Relaxed structures from a DFT study of an O vacancy near the interface of Al2O3 on 4H-SiC(0001)

They can include metastable forms and reference structures, such as a clean host or a free molecule. Learned potentials proposed many of the starting structures, and made any amorphous part.

A periodic cell (Al100C150H8O161Si150), relaxed in HSE06:
569
Lattice="10.6706 11.0892 0 -11.5242 11.0892 0 0.2194 0.2714 24.2736" pbc="T T T"
C -3.357 11.877 0.126
C 7.741 11.878 0.128
C -0.781 3.074 0.227
C -3.792 3.739 0.219
C -4.62 6.648 0.23
C 0.428 8.2 0.209
C -5.52 9.619 0.186
C 5.578 9.619 0.188
C -1.208 14.163 0.227
C -4.22 14.827 0.22
C -7.251 15.519 0.184
C 3.847 15.52 0.184
C -5.047 17.736 0.232
C 0 19.29 0.211
C 0.047 0.082 0.292
C -7.676 7.509 0.281
C 3.421 7.508 0.281
C -2.427 8.904 0.254
C -8.518 10.471 0.276
C 2.579 10.472 0.274
C -0.379 11.171 0.291
C -6.359 12.598 0.323
C 4.739 12.599 0.323
C -2.856 19.993 0.259
C 2.206 2.328 0.375
C 1.282 5.228 0.37
C -1.646 5.97 0.432
C 1.78 13.418 0.373
C 0.855 16.317 0.37
C -2.073 17.06 0.433
Si -2.499 2.513 0.797
Si -6.366 6.184 0.772
Si 4.73 6.183 0.773
Si -4.211 8.393 0.796
Si 6.885 8.392 0.799
Si -5.048 11.346 0.809
Si 6.05 11.346 0.81
Si -2.926 13.601 0.797
Si 0.45 1.832 0.887
Si -3.375 5.44 0.909
Si 1.694 7.007 0.87
Si -7.185 9.202 0.907
Si 3.912 9.202 0.907
Si -10.232 9.891 0.888
Si 0.866 9.89 0.886
Si -2.106 10.672 0.858
Si 8.991 10.672 0.861
Si 0.024 12.921 0.884
Si -5.926 14.35 0.851
Si 5.173 14.351 0.85
Si -3.801 16.529 0.91
Si 1.268 18.097 0.87
Si 2.626 4.047 1.006
Si -1.192 7.692 0.99
Si -8.043 12.152 0.99
Si 3.055 12.153 0.988
Si 2.201 15.137 1.005
Si -1.619 18.781 0.993
Si -0.4 4.732 1.058
Si -0.826 15.822 1.058
C -2.505 2.514 2.729
C -6.369 6.218 2.709
C 4.727 6.218 2.709
C -4.199 8.431 2.716
C 6.898 8.431 2.718
C -5.063 11.378 2.728
C 6.035 11.379 2.729
C -2.932 13.603 2.727
C 0.483 1.796 2.781
C -3.373 5.463 2.794
C 1.741 6.96 2.776
C -1.224 7.699 2.845
C -7.215 9.199 2.781
C 3.882 9.198 2.78
C -10.191 9.918 2.779
C 0.907 9.917 2.777
C -2.083 10.66 2.756
C 9.015 10.661 2.759
C -8.06 12.14 2.833
C 3.038 12.141 2.831
C 0.057 12.886 2.778
C -5.93 14.351 2.755
C 5.169 14.352 2.755
C -3.8 16.553 2.794
C 1.315 18.05 2.776
C -1.65 18.789 2.847
C 2.609 4.018 2.851
C -0.388 4.733 2.889
C 2.183 15.108 2.85
C -0.814 15.824 2.888
Si -1.236 1.296 3.397
Si -2.109 4.226 3.436
Si -5.087 4.99 3.391
Si 3.039 5.752 3.417
Si -2.945 7.196 3.409
Si -5.919 7.941 3.36
Si 5.178 7.941 3.359
Si -8.918 8.685 3.413
Si 2.179 8.684 3.41
Si -0.806 9.433 3.417
Si -3.789 10.154 3.378
Si 7.309 10.155 3.379
Si -6.761 10.904 3.416
Si 4.337 10.903 3.414
Si -9.777 11.64 3.421
Si 1.321 11.64 3.417
Si -1.663 12.384 3.393
Si -4.64 13.11 3.366
Si 6.458 13.11 3.368
Si -7.619 13.871 3.437
Si 3.479 13.872 3.435
Si -2.535 15.316 3.434
Si -5.514 16.078 3.39
Si 2.613 16.843 3.416
Si -3.371 18.286 3.409
Si -1.232 20.524 3.42
Si 0.902 3.503 3.464
Si 0.052 6.471 3.462
Si 0.476 14.593 3.461
Si -0.373 17.561 3.462
C -1.235 1.296 5.298
C 0.905 3.503 5.338
C -2.098 4.238 5.322
C 3.038 5.736 5.309
C 0.05 6.465 5.337
C -2.946 7.204 5.301
C -5.926 7.943 5.271
C 5.171 7.942 5.268
C -8.915 8.682 5.306
C 2.182 8.68 5.302
C -0.806 9.432 5.303
C -3.794 10.156 5.278
C 7.304 10.156 5.28
C -6.777 10.901 5.301
C 4.321 10.901 5.299
C -9.772 11.639 5.309
C 1.326 11.639 5.304
C -1.661 12.384 5.292
C -4.648 13.113 5.274
C 6.449 13.113 5.277
C -7.629 13.861 5.319
C 3.47 13.863 5.317
C 0.479 14.593 5.334
C -2.523 15.328 5.318
C -5.51 16.08 5.287
C 5.587 16.081 5.289
C 2.612 16.828 5.308
C -0.375 17.556 5.337
C -3.372 18.294 5.3
C -1.232 20.523 5.307
Si 0.473 1.778 5.94
Si 2.614 4.007 5.939
Si -0.385 4.736 5.947
Si -3.376 5.48 5.926
Si 4.745 6.225 5.922
Si 1.757 6.958 5.943
Si -1.238 7.704 5.927
Si -4.226 8.436 5.917
Si 6.872 8.436 5.917
Si -7.204 9.174 5.922
Si 3.893 9.172 5.917
Si 0.902 9.912 5.925
Si -2.092 10.659 5.915
Si 9.005 10.659 5.921
Si -5.07 11.388 5.913
Si 6.027 11.388 5.913
Si -8.061 12.132 5.926
Si 3.037 12.133 5.92
Si 0.046 12.867 5.931
Si -2.951 13.605 5.925
Si 8.145 13.605 5.931
Si -5.917 14.354 5.918
Si 5.18 14.355 5.919
Si 2.189 15.099 5.935
Si -0.81 15.827 5.943
Si -3.802 16.57 5.923
Si 4.319 17.315 5.925
Si 1.332 18.05 5.945
Si -1.664 18.795 5.928
Si 0.476 21.003 5.933
C 0.476 1.775 7.822
C 2.613 4.002 7.823
C -0.385 4.733 7.829
C -3.366 5.486 7.809
C 4.746 6.223 7.811
C 1.755 6.948 7.826
C -1.237 7.706 7.803
C -4.229 8.437 7.805
C 6.867 8.436 7.804
C -7.211 9.176 7.817
C 3.885 9.173 7.81
C 0.904 9.904 7.807
C -2.095 10.66 7.8
C 9.001 10.66 7.806
C -5.081 11.385 7.798
C 6.014 11.383 7.799
C -8.063 12.134 7.808
C 3.034 12.136 7.802
C 0.048 12.866 7.812
C -2.956 13.607 7.812
C 8.138 13.605 7.821
C -5.915 14.358 7.805
C 5.182 14.359 7.807
C 2.187 15.096 7.818
C -0.81 15.826 7.824
C -3.792 16.576 7.803
C 4.319 17.314 7.815
C 1.33 18.041 7.828
C -1.663 18.797 7.804
C 0.479 20.995 7.816
Si -0.821 2.999 8.44
Si -1.662 5.987 8.446
Si 3.46 7.448 8.447
Si 0.47 8.178 8.445
Si -2.524 8.933 8.435
Si 8.572 8.932 8.438
Si 2.605 10.414 8.436
Si -0.378 11.133 8.425
Si -3.387 11.879 8.437
Si 7.706 11.876 8.444
Si -6.35 12.629 8.422
Si 4.747 12.63 8.418
Si -9.335 13.365 8.448
Si 1.758 13.371 8.432
Si -1.246 14.093 8.431
Si -7.199 15.585 8.437
Si 3.899 15.586 8.441
Si -2.089 17.077 8.441
Si -0.806 22.221 8.437
Si 1.324 5.222 8.46
Si -4.641 6.711 8.456
Si -5.504 9.663 8.457
Si 5.59 9.659 8.454
Si -8.49 10.415 8.452
Si -4.214 14.867 8.453
Si 6.881 14.867 8.462
Si 0.9 16.316 8.457
Si -5.068 17.798 8.452
Si 3.035 18.541 8.454
Si 0.044 19.269 8.451
C -0.838 2.982 10.319
C -1.644 6.003 10.317
C -4.635 6.707 10.34
C 3.447 7.441 10.342
C 0.48 8.167 10.336
C -2.527 8.941 10.312
C 8.565 8.939 10.315
C 2.602 10.43 10.335
C -0.374 11.121 10.306
C -3.411 11.872 10.332
C 7.675 11.866 10.343
C -6.351 12.643 10.293
C 4.743 12.642 10.29
C 1.758 13.382 10.335
C -1.26 14.079 10.309
C -7.199 15.578 10.331
C 3.899 15.578 10.338
C -2.072 17.094 10.311
C -5.063 17.792 10.335
C 3.025 18.535 10.35
C 0.051 19.256 10.343
C -0.805 22.207 10.32
C 1.32 5.203 10.367
C 5.573 9.646 10.361
C -5.515 9.655 10.363
C -8.492 10.428 10.356
C -9.331 13.371 10.357
C -4.204 14.89 10.367
C 6.888 14.889 10.381
C 0.896 16.299 10.363
Si 0.468 1.763 10.903
Si 2.624 4.005 10.945
Si -0.42 4.721 10.943
Si 4.759 6.221 10.936
Si 3.859 9.164 10.937
Si 0.903 9.888 10.936
Si -2.101 10.66 10.9
Si 8.989 10.655 10.91
Si 3.043 12.167 10.913
Si 0.04 12.856 10.888
Si -2.974 13.594 10.893
Si 8.116 13.588 10.906
Si -5.902 14.357 10.915
Si 5.188 14.353 10.931
Si 2.193 15.098 10.942
Si -0.842 15.818 10.935
Si 4.333 17.312 10.942
Si -3.315 5.549 11.038
Si 1.745 6.92 10.959
Si -1.24 7.728 10.954
Si -4.223 8.425 10.995
Si 6.869 8.418 10.995
Si -7.225 9.168 10.954
Si -5.126 11.384 10.975
Si 5.955 11.371 10.976
Si -8.037 12.159 10.957
Si -3.741 16.634 11.031
Si 1.321 18.014 10.965
Si -1.672 18.815 10.957
Si 0.475 20.974 10.951
H 0.497 1.72 12.378
H 4.727 6.2 12.427
H 0.071 12.81 12.362
H 4.303 17.287 12.433
O -0.539 4.64 12.524
O -2.012 10.743 12.533
O 9.063 10.73 12.543
O -0.953 15.752 12.517
O 2.79 4.023 12.624
O 1.832 6.881 12.62
O -1.334 7.909 12.607
O -4.173 8.297 12.593
O 6.908 8.282 12.592
O -7.35 9.259 12.607
O 3.694 9.264 12.592
O 0.898 9.701 12.581
O -5.353 11.432 12.604
O 5.689 11.399 12.607
O -7.887 12.255 12.633
O 3.15 12.271 12.589
O -3.089 13.531 12.555
O 7.987 13.519 12.569
O -5.904 14.286 12.587
O 5.17 14.258 12.607
O 2.346 15.111 12.625
O 1.409 17.969 12.628
O -1.778 18.989 12.608
O 0.459 20.777 12.595
O -3.103 5.725 12.664
O -3.526 16.801 12.659
Al 4.133 10.899 13.413
Al -2.968 7.438 13.549
Al -6.855 10.835 13.473
Al -7.487 14.004 13.547
Al 2.059 8.492 13.639
Al 3.56 13.981 13.556
Al -3.415 18.514 13.556
Al -1.742 4.074 13.67
Al -0.912 9.46 13.67
Al -1.959 12.142 13.744
Al -4.611 13.458 13.749
Al -2.163 15.197 13.661
Al 1.595 19.584 13.665
Al -1.364 20.518 13.685
Al 9.099 12.101 13.781
Al 6.475 13.435 13.761
Al 2.561 5.415 13.932
Al 2.125 16.508 13.931
O -0.795 2.587 14.148
O -1.2 13.713 14.134
O -0.618 11.135 14.408
O 10.453 11.102 14.424
O -3.367 3.766 14.592
O -2.363 8.907 14.609
O -8.374 10.14 14.597
O 2.813 10.221 14.608
O -3.565 12.12 14.596
O 7.468 12.074 14.606
O 4.654 12.941 14.605
O -6.378 13.05 14.632
O -3.779 14.867 14.582
O -2.82 19.978 14.614
O 3.94 4.392 14.726
O 2.898 7.084 14.703
O 3.507 15.462 14.732
O 2.454 18.167 14.722
O 0.548 8.859 14.765
O 0.062 19.885 14.774
O 1.266 4.537 14.946
Al -10.026 11.02 14.874
Al 1.095 11.032 14.875
O -9.525 12.736 14.881
O 1.595 12.761 14.861
O 0.84 15.636 14.956
Al 0.693 2.784 15.054
O -1.323 5.199 15.056
O -5.951 10.484 15.141
Al 0.277 13.883 15.053
O -1.753 16.314 15.052
O -3.444 6.83 15.235
O -3.897 17.907 15.242
Al -3.133 5.144 15.718
Al -3.566 16.229 15.725
Al 6.561 11.111 15.77
Al -4.41 11.192 15.778
Al 0.156 5.49 15.97
Al -0.283 16.577 15.978
Al -7.278 9.625 16.066
Al 3.946 9.664 16.081
Al -2.923 8.394 16.214
Al -6.778 12.467 16.239
Al -3.371 19.478 16.225
Al 4.308 12.491 16.268
Al -7.079 15.484 16.415
Al 4.01 15.496 16.423
Al 2.866 7.189 16.464
Al 2.409 18.259 16.48
O -0.135 2.401 16.646
O 0.985 6.913 16.576
Al 0.406 8.642 16.595
O -10.518 10.673 16.631
O 0.598 10.687 16.627
O -0.556 13.482 16.639
O 0.544 17.987 16.61
Al -0.051 19.715 16.602
O -6.569 8.014 16.822
O 4.553 7.982 16.842
O -8.788 8.887 16.848
O 2.357 8.911 16.819
O -5.291 15.464 16.759
O 5.796 15.483 16.759
O -3.721 10.022 16.888
O 7.388 10.022 16.902
O -5.12 12.477 16.892
O 5.967 12.51 16.892
O -7.627 11.128 17.027
O 3.479 11.152 17.05
O -1.368 8.48 17.141
O -7.471 13.863 17.131
O 3.609 13.884 17.141
O 3.25 5.54 17.25
O -1.812 19.55 17.155
O -2.213 5.075 17.318
O -2.631 16.153 17.318
O 2.822 16.635 17.265
Al 0.235 0.95 17.569
O 0.353 4.726 17.631
Al -0.178 12.041 17.575
O -0.076 15.799 17.637
O -3.797 7.461 17.709
Al -4.669 14.039 17.697
Al 6.433 14.057 17.695
O -4.218 18.536 17.722
Al -1.052 3.582 17.756
Al 1.945 10.442 17.849
Al -1.479 14.659 17.753
Al -9.177 10.445 17.86
O -2.987 13.716 18.089
O 8.11 13.736 18.102
Al -5.463 7.788 18.196
Al 5.647 7.781 18.219
Al 1.892 5.171 18.409
Al -2.458 6.482 18.361
O -9.677 12.188 18.384
O 1.426 12.187 18.395
Al 1.455 16.259 18.418
Al -2.875 17.563 18.363
O -1.426 11.227 18.546
O 0.602 9.058 18.613
O 9.663 11.238 18.553
Al -8.242 13.2 18.573
Al 2.855 13.203 18.587
O 0.158 20.154 18.632
Al -3.963 10.314 18.677
Al 7.141 10.321 18.68
O -5.543 9.487 18.886
O 5.561 9.486 18.898
Al -1.184 9.074 18.966
Al -1.622 20.154 18.977
O -0.458 2.631 19.241
O 2.381 3.556 19.199
O -0.885 13.707 19.236
O 1.951 14.648 19.21
O -8.392 9.992 19.348
O 2.713 9.988 19.347
O -1.275 7.244 19.415
Al -2.368 12.547 19.399
Al 8.728 12.561 19.403
O -5.354 14.552 19.364
O 5.74 14.56 19.363
O -1.701 18.328 19.425
O -5.731 6.467 19.513
O 5.372 6.459 19.527
O -4.144 11.9 19.546
O -6.919 12.278 19.483
O 4.179 12.281 19.493
O -2.892 9.311 19.609
O 8.203 9.312 19.619
O 6.951 11.908 19.553
O 1.704 6.431 19.682
Al -6.783 10.468 19.675
Al 4.32 10.47 19.679
O 1.272 17.523 19.687
O -2.962 5.52 19.768
Al 1.795 8.42 19.837
O -3.382 16.598 19.77
Al 1.36 19.511 19.843
Al -4.619 5.124 19.95
Al -5.039 16.206 19.953
Al 1.019 2.841 20.119
Al 0.588 13.928 20.122
Al -5.606 13.144 20.459
Al 5.501 13.145 20.454
O -7.715 8.127 20.616
O 3.384 8.121 20.62
Al -1.664 6.298 20.923
Al -2.092 17.382 20.93
O -0.881 9.699 20.967
O -1.31 20.787 20.978
Al -6.665 6.89 21.06
Al 4.434 6.887 21.067
O -10.005 12.46 21.055
O 1.093 12.462 21.058
O 0.687 4.18 21.201
O -1.906 12.247 21.204
O 9.192 12.252 21.208
O 0.253 15.27 21.2
Al 1.51 5.812 21.428
Al -2.575 9.192 21.409
Al 8.519 9.191 21.417
O -6.584 10.324 21.44
O 4.513 10.322 21.444
Al 1.08 16.902 21.431
O 1.375 9.088 21.522
Al -0.368 11.354 21.5
Al 10.726 11.357 21.502
O 0.948 20.176 21.528
O 3.426 5.47 21.613
O -7.104 13.644 21.614
O 3.998 13.649 21.615
O 3 16.563 21.611
O -0.071 6.845 21.731
O -2.814 7.404 21.711
O -0.5 17.934 21.738
O -3.242 18.491 21.715
O -4.647 5.152 21.786
O -4.318 13.429 21.793
O 6.782 13.434 21.794
O -5.071 16.236 21.788
O -5.367 7.875 21.859
O 5.731 7.874 21.866
O -1.847 4.7 22.019
Al -8.066 9.328 22.048
Al 3.032 9.327 22.047
O -3.83 10.358 21.97
O 7.267 10.361 21.975
O -2.276 15.787 22.024
Al -8.538 12.531 22.138
Al 2.565 12.534 22.136
Al -3.265 12.031 22.383
Al 7.832 12.034 22.384
Al -3.436 3.961 22.525
Al -0.007 8.531 22.526
Al -5.345 9.594 22.494
Al 5.752 9.594 22.497
Al -3.864 15.046 22.527
Al -0.437 19.622 22.529
Al -4.207 6.788 22.574
Al -7.583 15.153 22.628
Al 3.517 15.156 22.625
Al -4.634 17.874 22.577
Al -0.255 4.219 22.741
Al -0.684 15.307 22.744
O -8.335 10.962 23.049
O 2.76 10.963 23.048
O -7.562 8.058 23.144
O 3.533 8.056 23.145
O -1.74 9.143 23.131
O -2.171 20.231 23.136
O 2.611 2.814 23.195
O 1.226 5.266 23.231
O -11.139 11.432 23.154
O -0.045 11.43 23.152
O 2.187 13.905 23.193
O 0.8 16.352 23.231
H -6.166 12.865 23.504
H 4.934 12.867 23.503
H -1.375 6.288 23.618
H -1.802 17.379 23.619
